Relaxed structures from a DFT study of Zr(NMe2)4 adsorbed on hydroxylated bixbyite Y2O3(111), with 3.1 bridging OH per nm²

They can include metastable forms and reference structures, such as a clean host or a free molecule. Learned potentials proposed many of the starting structures, and made any amorphous part.

A slab (C8H36N4O78Y48Zr), relaxed in r2SCAN+rVV10 with the first 49 atoms held:
175
Lattice="14.9658 0 0 -7.4829 12.9608 0 0 0 35" pbc="T T F"
H -1.825 3.313 5.002
H 5.525 9.718 5.001
H -3.696 12.884 5
H 0.259 6.599 5.153
H -1.896 9.438 5.152
H 1.629 9.884 5.155
O -1.912 3.443 5.949
O 5.454 9.578 5.948
O -3.539 12.895 5.947
O 0.044 6.606 6.089
O -1.782 9.615 6.089
O 1.737 9.692 6.09
O 3.625 6.319 6.573
O -3.821 6.657 6.573
O 0.195 12.936 6.573
O 10.947 0.073 6.771
O 9.253 3.142 6.771
O 2.075 3.438 6.77
O 5.58 3.372 6.772
O 7.615 6.438 6.772
O 9.425 9.44 6.77
Y -1.958 5.545 7.085
Y 3.656 8.487 7.086
Y -1.699 11.879 7.085
Y 3.739 2.058 7.239
Y 7.326 2.067 7.162
Y 11.31 2.204 7.24
Y 9.509 5.306 7.162
Y 5.612 5.577 7.162
Y 7.397 8.688 7.24
Y 1.765 5.472 7.426
Y -0.001 8.637 7.362
Y -3.624 8.691 7.426
Y 1.857 11.748 7.427
Y 0.221 2.395 7.503
Y -5.519 11.567 7.505
Y 5.295 11.95 7.504
O 1.839 0.818 7.775
O 13.335 1.179 7.775
O 7.274 10.954 7.776
O 5.481 0.798 8.087
O 11.531 4.343 8.086
O -0.264 4.528 8.118
O 5.435 7.81 8.087
O 3.69 10.464 8.118
O -3.429 10.92 8.118
O -1.657 7.545 8.301
O 1.773 7.75 8.301
O -0.12 10.617 8.302
O 7.562 2.312 9.307
O 5.692 5.239 9.312
O 9.178 5.41 9.311
O 11.019 1.927 9.469
O 3.644 2.452 9.486
O 7.786 8.582 9.48
O 2.055 5.162 9.645
O 1.986 12.141 9.64
O 0.232 2.152 9.725
O -4.038 8.605 9.653
O -5.738 11.685 9.733
O 5.501 12.079 9.733
Y 2.104 0.95 10.109
Y 13.093 1.353 10.097
Y 7.259 10.66 10.091
Y 5.612 1.348 10.191
Y 10.985 4.192 10.187
Y 5.835 7.409 10.204
Y 0.005 4.33 10.311
Y -3.742 10.789 10.323
Y 3.72 10.798 10.311
Y 7.481 4.322 10.359
Y 9.126 1.211 10.48
Y 3.971 4.458 10.516
Y 1.899 7.302 10.547
Y 9.337 7.297 10.512
Y -2.086 7.684 10.542
Y 0.216 10.93 10.538
O -0.191 6.496 10.924
O 1.965 9.527 10.931
O -1.759 9.906 10.925
O 4.028 0.015 11.006
O 12.923 3.484 10.988
O 5.49 9.471 10.991
O 7.18 0.052 11.189
O 11.315 6.205 11.196
O 3.946 6.715 11.209
O 5.782 3.238 11.408
O 9.269 3.369 11.372
O 7.397 6.323 11.384
O 13.193 0.882 12.305
O 1.653 1.097 12.338
O 7.648 10.921 12.361
O 0.27 4.08 12.483
O -4.082 10.645 12.531
O 3.752 11.08 12.534
O 9.536 0.804 12.574
O 3.438 4.297 12.635
O 9.435 7.841 12.652
O 1.693 7.514 12.905
O -1.811 7.792 12.851
O 0.209 10.626 12.869
Y -1.754 3.146 13.191
Y -0.171 6.206 13.169
Y 2.152 9.688 13.18
Y -1.994 9.997 13.171
Y 5.652 9.964 13.151
Y -3.867 12.907 13.215
Y 7.468 12.954 13.284
Y -3.695 6.565 13.415
Y 0.083 12.903 13.42
Y 9.373 3.01 13.522
Y 3.6 6.373 13.534
Y 11.353 0.136 13.566
Y 1.924 3.053 13.558
Y 5.452 3.342 13.556
Y 7.718 6.508 13.591
Y 9.196 9.741 13.598
O 9.477 5.2 13.835
O 7.344 2.186 13.917
O -2.04 5.188 13.86
O 5.705 5.55 13.927
O -1.949 12.134 13.857
O 3.819 1.968 14.084
O 11.371 2.289 14.08
O 4.283 8.542 14.14
O 7.132 8.639 14.257
O 5.746 11.985 14.412
O -0.051 2.012 14.538
O 1.58 5.162 14.593
O -5.689 11.983 14.553
O -3.792 8.82 14.659
O 2.032 11.928 14.676
H 5.722 11.281 15.183
H 2.003 7.754 15.407
H -0.304 2 15.465
H 1.621 5.329 15.536
H -5.632 12.179 15.492
H -3.665 8.789 15.611
H 1.99 11.838 15.632
Zr 5.642 7.946 15.849
H 9.598 6.587 15.94
H 4.104 4.596 16.009
N 7.479 6.644 16.049
N 3.769 6.691 15.978
H 8.889 8.213 16.106
N 5.7 10.169 16.234
H 6.428 4.846 16.297
C 2.592 7.498 16.304
H 8.182 4.686 16.435
C 8.784 7.168 16.413
H 3.625 10.375 16.419
H 7.793 10.179 16.475
C 7.325 5.338 16.672
C 3.844 5.42 16.692
H 2.825 8.444 16.808
H 7.014 11.742 16.776
C 6.902 10.651 16.905
H 1.907 6.964 16.976
C 4.534 10.653 16.96
H 4.542 11.754 17.04
H 2.888 5.148 17.158
H 4.596 5.416 17.489
H 8.978 7.126 17.495
H 7.249 5.399 17.769
N 5.509 7.779 17.986
H 4.471 10.243 17.977
H 6.9 10.453 17.981
H 7.543 8.338 18.167
H 3.506 7.271 18.442
C 6.695 8.035 18.777
C 4.439 7.534 18.926
H 7.001 7.143 19.351
H 6.53 8.834 19.521
H 4.694 6.707 19.614
H 4.245 8.411 19.57

A slab (C8H36N4O78Y48Zr), relaxed in r2SCAN+rVV10 with the first 49 atoms held:
175
Lattice="14.9658 0 0 -7.4829 12.9608 0 0 0 35" pbc="T T F"
H -1.825 3.313 5.002
H 5.525 9.718 5.001
H -3.696 12.884 5
H 0.259 6.599 5.153
H -1.896 9.438 5.152
H 1.629 9.884 5.155
O -1.912 3.443 5.949
O 5.454 9.578 5.948
O -3.539 12.895 5.947
O 0.044 6.606 6.089
O -1.782 9.615 6.089
O 1.737 9.692 6.09
O 3.625 6.319 6.573
O -3.821 6.657 6.573
O 0.195 12.936 6.573
O 10.947 0.073 6.771
O 9.253 3.142 6.771
O 2.075 3.438 6.77
O 5.58 3.372 6.772
O 7.615 6.438 6.772
O 9.425 9.44 6.77
Y -1.958 5.545 7.085
Y 3.656 8.487 7.086
Y -1.699 11.879 7.085
Y 3.739 2.058 7.239
Y 7.326 2.067 7.162
Y 11.31 2.204 7.24
Y 9.509 5.306 7.162
Y 5.612 5.577 7.162
Y 7.397 8.688 7.24
Y 1.765 5.472 7.426
Y -0.001 8.637 7.362
Y -3.624 8.691 7.426
Y 1.857 11.748 7.427
Y 0.221 2.395 7.503
Y -5.519 11.567 7.505
Y 5.295 11.95 7.504
O 1.839 0.818 7.775
O 13.335 1.179 7.775
O 7.274 10.954 7.776
O 5.481 0.798 8.087
O 11.531 4.343 8.086
O -0.264 4.528 8.118
O 5.435 7.81 8.087
O 3.69 10.464 8.118
O -3.429 10.92 8.118
O -1.657 7.545 8.301
O 1.773 7.75 8.301
O -0.12 10.617 8.302
O 7.558 2.323 9.31
O 5.686 5.241 9.325
O 9.163 5.406 9.318
O 11.025 1.925 9.472
O 3.64 2.461 9.497
O 7.784 8.569 9.488
O -4.045 8.595 9.645
O 1.984 12.153 9.634
O 0.226 2.149 9.724
O 2.059 5.157 9.657
O -5.735 11.682 9.725
O 5.508 12.086 9.727
Y 2.1 0.948 10.098
Y 13.093 1.345 10.106
Y 7.257 10.663 10.095
Y 5.607 1.365 10.193
Y 10.988 4.191 10.186
Y 5.83 7.412 10.21
Y 0.005 4.326 10.309
Y -3.741 10.78 10.309
Y 3.732 10.809 10.308
Y 7.47 4.322 10.386
Y 9.123 1.217 10.476
Y 1.895 7.298 10.546
Y 9.339 7.29 10.511
Y -2.087 7.683 10.53
Y 0.215 10.941 10.527
Y 3.978 4.465 10.565
O -0.203 6.487 10.908
O 1.969 9.532 10.902
O -1.754 9.902 10.903
O 4.024 0.009 10.981
O 12.924 3.472 11.005
O 5.494 9.473 10.975
O 7.179 0.07 11.185
O 11.331 6.195 11.179
O 3.943 6.703 11.237
O 5.781 3.242 11.439
O 9.274 3.372 11.37
O 7.361 6.314 11.459
O 13.188 0.866 12.347
O 1.626 1.105 12.327
O 7.637 10.985 12.334
O 0.285 4.084 12.49
O -4.055 10.64 12.509
O 3.786 11.165 12.5
O 9.537 0.821 12.579
O 9.486 7.831 12.627
O 3.48 4.344 12.72
O -1.81 7.798 12.845
O 0.182 10.659 12.839
O 1.631 7.499 12.887
Y 2.177 9.706 13.129
Y -1.979 10.003 13.148
Y -1.753 3.147 13.204
Y -0.187 6.215 13.153
Y 5.64 9.881 13.159
Y -3.879 12.866 13.169
Y -7.482 12.959 13.279
Y -3.689 6.573 13.403
Y 0.078 12.9 13.407
Y 9.379 3.03 13.513
Y 11.326 0.143 13.568
Y 1.934 3.074 13.552
Y 5.432 3.272 13.639
Y 3.545 6.493 13.573
Y 7.746 6.585 13.635
Y 9.184 9.739 13.573
O 9.492 5.235 13.818
O 4.015 8.62 13.76
O 7.371 2.188 13.934
O -2.038 5.183 13.874
O -1.958 12.146 13.87
O 3.797 1.905 13.999
O 11.368 2.304 14.097
O 7.274 8.698 14.095
O 5.737 5.492 14.233
O -0.031 2.026 14.561
O 1.623 5.237 14.635
O 5.747 11.898 14.553
O -5.702 11.977 14.556
O -3.833 8.783 14.674
O 2.038 11.931 14.676
H -0.268 2.053 15.492
H 5.864 11.679 15.481
H -5.556 12.182 15.483
H 1.518 5.429 15.569
H -3.676 8.8 15.622
H 1.966 11.795 15.625
H 5.678 8.083 15.877
H 4.17 8.916 16.08
H 5.46 1.316 16.167
H 3.349 2.442 16.169
H 3.259 4.202 16.208
H 9.432 4.88 16.179
N 7.748 6.169 16.229
N 4.019 6.799 16.24
N 5.216 3.407 16.319
H 7.891 4.059 16.297
H 9.427 7.454 16.269
Zr 5.72 5.473 16.382
H 6.934 2.209 16.536
C 4.74 8.058 16.454
C 3.788 3.338 16.629
C 8.439 4.952 16.642
H 7.872 8.236 16.579
C 5.864 2.169 16.732
C 8.445 7.326 16.76
H 2.116 7.487 16.881
H 2.443 5.773 17.215
C 2.9 6.765 17.166
H 4.958 8.22 17.519
H 3.583 3.31 17.71
H 8.53 4.88 17.736
H 5.708 1.965 17.801
H 8.645 7.232 17.837
H 3.213 7.009 18.192
N 5.797 5.505 18.521
H 6.566 7.47 18.629
H 5.155 3.548 18.949
C 6.262 6.647 19.278
C 5.467 4.457 19.458
H 7.13 6.391 19.91
H 5.487 7.036 19.961
H 6.331 4.196 20.093
H 4.657 4.753 20.146

A slab (C8H36N4O78Y48Zr), relaxed in r2SCAN+rVV10 with the first 49 atoms held:
175
Lattice="14.9658 0 0 -7.4829 12.9608 0 0 0 35" pbc="T T F"
H -1.825 3.313 5.002
H 5.525 9.718 5.001
H -3.696 12.884 5
H 0.259 6.599 5.153
H -1.896 9.438 5.152
H 1.629 9.884 5.155
O -1.912 3.443 5.949
O 5.454 9.578 5.948
O -3.539 12.895 5.947
O 0.044 6.606 6.089
O -1.782 9.615 6.089
O 1.737 9.692 6.09
O 3.625 6.319 6.573
O -3.821 6.657 6.573
O 0.195 12.936 6.573
O 10.947 0.073 6.771
O 9.253 3.142 6.771
O 2.075 3.438 6.77
O 5.58 3.372 6.772
O 7.615 6.438 6.772
O 9.425 9.44 6.77
Y -1.958 5.545 7.085
Y 3.656 8.487 7.086
Y -1.699 11.879 7.085
Y 3.739 2.058 7.239
Y 7.326 2.067 7.162
Y 11.31 2.204 7.24
Y 9.509 5.306 7.162
Y 5.612 5.577 7.162
Y 7.397 8.688 7.24
Y 1.765 5.472 7.426
Y -0.001 8.637 7.362
Y -3.624 8.691 7.426
Y 1.857 11.748 7.427
Y 0.221 2.395 7.503
Y -5.519 11.567 7.505
Y 5.295 11.95 7.504
O 1.839 0.818 7.775
O 13.335 1.179 7.775
O 7.274 10.954 7.776
O 5.481 0.798 8.087
O 11.531 4.343 8.086
O -0.264 4.528 8.118
O 5.435 7.81 8.087
O 3.69 10.464 8.118
O -3.429 10.92 8.118
O -1.657 7.545 8.301
O 1.773 7.75 8.301
O -0.12 10.617 8.302
O 7.584 2.318 9.318
O 5.718 5.249 9.31
O 9.181 5.41 9.324
O 11.014 1.93 9.486
O 3.639 2.443 9.471
O 7.794 8.574 9.495
O 2.05 5.16 9.633
O 1.986 12.159 9.646
O 0.232 2.142 9.727
O -4.044 8.594 9.657
O -5.733 11.685 9.726
O 5.502 12.08 9.725
Y 2.103 0.944 10.107
Y 13.091 1.338 10.095
Y 7.255 10.663 10.1
Y 5.621 1.343 10.186
Y 10.987 4.196 10.207
Y 5.861 7.416 10.194
Y 0.014 4.318 10.308
Y -3.737 10.788 10.311
Y 3.727 10.805 10.312
Y 7.492 4.326 10.39
Y 9.128 1.223 10.511
Y 3.977 4.444 10.474
Y 1.886 7.297 10.525
Y -2.108 7.669 10.542
Y 0.218 10.922 10.531
Y 9.354 7.281 10.556
O -0.213 6.484 10.901
O 1.973 9.521 10.904
O -1.76 9.887 10.909
O 4.03 0.025 11.006
O 12.941 3.462 10.975
O 5.483 9.465 10.985
O 7.185 0.043 11.179
O 11.316 6.189 11.239
O 3.953 6.702 11.183
O 5.765 3.238 11.366
O 7.401 6.33 11.437
O 9.275 3.423 11.456
O 13.183 0.849 12.333
O 1.642 1.101 12.347
O 7.63 10.994 12.328
O 0.292 4.095 12.502
O -4.078 10.664 12.496
O 3.759 11.142 12.515
O 9.527 0.825 12.621
O 3.424 4.283 12.576
O 9.499 7.774 12.706
O 1.657 7.466 12.838
O 0.182 10.621 12.849
O -1.809 7.792 12.881
Y -0.167 6.217 13.128
Y 2.172 9.66 13.146
Y -1.744 3.127 13.159
Y 5.605 9.88 13.176
Y -2.002 10.006 13.155
Y -3.876 12.899 13.206
Y 7.484 12.954 13.28
Y 3.653 6.434 13.405
Y 0.059 12.865 13.406
Y 5.42 3.317 13.508
Y -3.643 6.622 13.531
Y 11.326 0.131 13.577
Y 9.32 2.948 13.64
Y 1.946 3.073 13.568
Y 9.181 9.742 13.557
Y 7.607 6.621 13.65
O 7.27 2.118 13.804
O -2.03 5.171 13.756
O 5.694 5.477 13.924
O 4.018 8.573 13.869
O -1.971 12.125 13.878
O 7.246 8.725 14.021
O 3.796 1.958 14.097
O 11.385 2.3 14.096
O 9.387 5.247 14.229
O -0.051 2.03 14.553
O -3.779 8.887 14.643
O 5.744 11.903 14.556
O -5.707 11.97 14.561
O 1.832 5.224 14.676
O 2.032 11.928 14.689
H -0.302 2.038 15.48
H 5.852 11.675 15.483
H -5.57 12.164 15.492
H 1.752 5.355 15.624
H -3.572 8.913 15.58
H 1.97 11.787 15.638
H 11.68 3.873 15.893
H -1.808 4.776 16.003
H 5.915 7.6 16.114
H 7.04 2.304 16.18
N 8.989 3.147 16.197
H 7.072 4.053 16.231
N 7.827 6.716 16.269
H 8.074 8.813 16.263
Zr 9.401 5.263 16.387
N 11.414 5.922 16.375
H 9.574 7.901 16.4
C 12.17 4.672 16.465
H 5.904 5.875 16.478
H -1.975 7.334 16.49
H 10.742 2.075 16.629
C 7.587 3.153 16.61
C 6.431 6.808 16.678
C 8.522 7.916 16.718
H 9.256 1.125 16.751
C 9.697 2.117 16.941
C -2.845 6.976 17.068
H -3.496 7.83 17.273
H 12.301 4.34 17.507
H 7.478 3.14 17.703
H 6.343 7.049 17.746
H 8.502 8.023 17.813
H 9.653 2.295 18.027
H -2.458 6.642 18.041
N 9.304 5.24 18.526
H 7.194 5.267 18.589
H 11.353 5.134 19.001
C 8.055 5.269 19.257
C 10.381 5.183 19.486
H 7.952 4.397 19.927
H 7.975 6.163 19.9
H 10.297 4.302 20.147
H 10.387 6.066 20.15

A slab (C8H36N4O78Y48Zr), relaxed in r2SCAN+rVV10 with the first 49 atoms held:
175
Lattice="14.9658 0 0 -7.4829 12.9608 0 0 0 35" pbc="T T F"
H -1.825 3.313 5.002
H 5.525 9.718 5.001
H -3.696 12.884 5
H 0.259 6.599 5.153
H -1.896 9.438 5.152
H 1.629 9.884 5.155
O -1.912 3.443 5.949
O 5.454 9.578 5.948
O -3.539 12.895 5.947
O 0.044 6.606 6.089
O -1.782 9.615 6.089
O 1.737 9.692 6.09
O 3.625 6.319 6.573
O -3.821 6.657 6.573
O 0.195 12.936 6.573
O 10.947 0.073 6.771
O 9.253 3.142 6.771
O 2.075 3.438 6.77
O 5.58 3.372 6.772
O 7.615 6.438 6.772
O 9.425 9.44 6.77
Y -1.958 5.545 7.085
Y 3.656 8.487 7.086
Y -1.699 11.879 7.085
Y 3.739 2.058 7.239
Y 7.326 2.067 7.162
Y 11.31 2.204 7.24
Y 9.509 5.306 7.162
Y 5.612 5.577 7.162
Y 7.397 8.688 7.24
Y 1.765 5.472 7.426
Y -0.001 8.637 7.362
Y -3.624 8.691 7.426
Y 1.857 11.748 7.427
Y 0.221 2.395 7.503
Y -5.519 11.567 7.505
Y 5.295 11.95 7.504
O 1.839 0.818 7.775
O 13.335 1.179 7.775
O 7.274 10.954 7.776
O 5.481 0.798 8.087
O 11.531 4.343 8.086
O -0.264 4.528 8.118
O 5.435 7.81 8.087
O 3.69 10.464 8.118
O -3.429 10.92 8.118
O -1.657 7.545 8.301
O 1.773 7.75 8.301
O -0.12 10.617 8.302
O 7.573 2.304 9.311
O 5.696 5.244 9.302
O 9.173 5.383 9.3
O 11.023 1.92 9.486
O 3.633 2.44 9.479
O 7.777 8.581 9.471
O 2.037 5.165 9.642
O -4.032 8.607 9.64
O 0.236 2.143 9.736
O -5.723 11.675 9.74
O 5.497 12.081 9.729
O 1.976 12.161 9.65
Y 2.103 0.938 10.105
Y 13.097 1.339 10.111
Y 7.247 10.665 10.105
Y 5.62 1.347 10.193
Y 10.999 4.183 10.185
Y 5.834 7.421 10.186
Y 0.007 4.32 10.323
Y 7.484 4.317 10.347
Y -3.717 10.772 10.332
Y 3.721 10.797 10.316
Y 9.116 1.214 10.514
Y 3.963 4.451 10.475
Y 1.863 7.31 10.541
Y 9.343 7.29 10.46
Y -2.099 7.678 10.534
Y 0.201 10.968 10.566
O -0.227 6.479 10.921
O 1.945 9.54 10.927
O -1.733 9.878 10.925
O 4.035 0.011 11.023
O 12.938 3.468 11.009
O 5.484 9.457 10.995
O 7.16 0.092 11.249
O 11.317 6.184 11.174
O 3.932 6.712 11.184
O 5.771 3.25 11.362
O 9.281 3.393 11.385
O 7.383 6.321 11.378
O 13.216 0.867 12.348
O 7.606 10.989 12.328
O 1.679 1.092 12.362
O 0.293 4.111 12.531
O 9.46 7.835 12.535
O 3.785 11.144 12.502
O 9.526 0.828 12.627
O 3.437 4.293 12.583
O -3.976 10.648 12.556
O 1.628 7.477 12.854
O -1.844 7.785 12.872
O 0.162 10.729 12.878
Y -1.743 3.151 13.217
Y -0.202 6.229 13.159
Y 2.17 9.694 13.165
Y -1.942 9.935 13.223
Y 5.618 9.862 13.198
Y -3.913 12.89 13.19
Y -7.46 12.944 13.315
Y 3.64 6.455 13.418
Y -3.761 6.566 13.41
Y 11.361 0.147 13.55
Y 9.38 3.078 13.53
Y 5.457 3.374 13.499
Y 7.641 6.585 13.526
Y 9.162 9.722 13.535
Y 1.966 3.083 13.57
Y 0.161 12.956 13.555
O 7.361 2.259 13.837
O -2.069 5.188 13.866
O 9.386 5.272 13.92
O 5.699 5.529 13.911
O 3.994 8.593 13.866
O 3.863 1.947 14.07
O 11.372 2.312 14.087
O 7.27 8.677 14.064
O -2.025 12.075 14.221
O -5.703 11.952 14.482
O -0.025 2.039 14.562
O 2.156 11.887 14.638
O 5.752 11.9 14.556
O 1.881 5.213 14.696
O -4.084 8.616 14.675
H 0.369 8.638 14.995
H 0.637 10.37 15.321
H -5.168 12.002 15.308
H -0.231 2.034 15.501
H 5.863 11.685 15.486
H 1.784 5.349 15.643
H -3.871 8.618 15.608
H 2.117 11.862 15.597
C 0.162 9.466 15.709
H 5.481 1.39 15.766
N -1.266 9.669 15.903
H -1.847 7.62 16.009
N 7.169 0.179 16.171
H 6.893 2.286 16.293
Zr -1.92 11.701 16.312
H 3.391 1.311 16.361
C 6.34 1.353 16.451
C -1.777 8.521 16.64
H 0.677 9.181 16.639
N -3.972 12.201 16.71
H 1.851 0.552 16.766
H 9.056 0.851 16.876
C 2.932 0.546 16.989
C 8.256 0.139 17.137
H -2.766 8.719 17.063
H -5.729 11.091 17.165
H 1.214 12.099 17.202
H -4.22 10.188 17.302
H 5.971 1.355 17.493
H -1.132 8.277 17.494
C -4.671 11.171 17.466
H 3.03 0.837 18.047
H 7.912 0.381 18.152
H 0.028 10.059 18.278
N -1.558 11.439 18.404
H -4.652 11.359 18.549
C -0.524 10.639 19.018
H -2.959 12.884 19.027
C -2.177 12.244 19.435
H 0.212 11.258 19.561
H -0.936 9.931 19.756
H -1.445 12.898 19.94
H -2.63 11.622 20.225
